Relaxed structures from a DFT study of the aqueous oxidation of the Si-Si bond of SiH2(OH)-SiH2SiH3 (a cluster model of silicon) by HO2⁻; 3 further explicit waters, multistep oxidation

They can include metastable forms and fragments. Learned potentials proposed many of the starting structures.

The reactants' complex (15 H, 6 O and 3 Si atoms, charge -1, singlet), relaxed in B3LYP-D4 in a continuum of water:
24
pbc="F F F"
O -0.66 -0.112 -0.731
Si -0.186 -1.491 -1.43
Si 1.413 -2.602 -0.097
Si 3.048 -1.062 0.588
O 0.822 2.006 -0.607
O -0.129 3.061 -0.882
O -0.713 0.196 1.912
O -1.945 2.582 1.1
O -3.07 0.947 -0.851
H -2.514 2.096 0.456
H -1.332 -2.422 -1.689
H 0.458 -1.269 -2.765
H 0.803 -3.198 1.128
H 2.081 -3.713 -0.837
H 4.168 -1.708 1.326
H 2.444 -0.039 1.485
H 3.624 -0.356 -0.588
H 0.265 1.158 -0.71
H -0.662 0.014 0.928
H 0.208 0.304 2.191
H -1.48 1.845 1.559
H -0.763 2.992 -0.116
H -3.702 0.291 -0.524
H -2.178 0.479 -0.848

The products' complex (15 H, 6 O and 3 Si atoms, charge -1, singlet), relaxed in B3LYP-D4 in a continuum of water:
24
pbc="F F F"
O -0.598 -1.053 0.167
Si -1.528 -0.797 1.441
Si -0.172 1.88 2.343
Si 0.13 2.641 0.136
O -0.956 0.433 2.405
O 1.763 -0.87 -2.61
O -0.162 -3.45 -0.964
O -0.978 -0.267 -2.308
O 2.043 -0.979 0.203
H -0.896 -0.512 -1.335
H -1.608 -1.973 2.352
H -2.915 -0.41 1.052
H -0.971 2.878 3.103
H 1.147 1.75 3.019
H 0.489 4.085 0.157
H -1.125 2.483 -0.648
H 1.214 1.902 -0.561
H 1.978 -0.906 -1.652
H 0.486 -3.233 -1.65
H -0.347 -2.576 -0.52
H 0.811 -0.622 -2.614
H -1.17 0.682 -2.315
H 2.326 -0.115 0.536
H 1.041 -0.97 0.263

An intermediate (15 H, 6 O and 3 Si atoms, charge -1, singlet), relaxed in B3LYP-D4 in a continuum of water:
24
pbc="F F F"
O -2.284 0.276 -0.018
Si -0.917 -0.77 0.518
Si 0.565 0.022 -1.152
Si 0.094 -1.116 -3.152
O 0.441 -1.748 1.388
O 1.117 -2.665 0.486
O -1.594 2.78 0.682
O 1.008 2.665 1.789
O 2.17 0.125 2.289
H -2.579 0.144 -0.932
H -1.038 -0.175 1.883
H -1.594 -2.054 0.151
H 2.022 -0.131 -0.88
H 0.34 1.469 -1.445
H 0.834 -0.592 -4.336
H -1.36 -1.02 -3.467
H 0.422 -2.564 -3.031
H 0.512 -3.428 0.464
H -2.215 3.05 1.374
H -1.908 1.879 0.393
H 1.317 1.743 1.926
H 0.104 2.605 1.41
H 1.591 -0.607 1.944
H 2.952 0.112 1.717
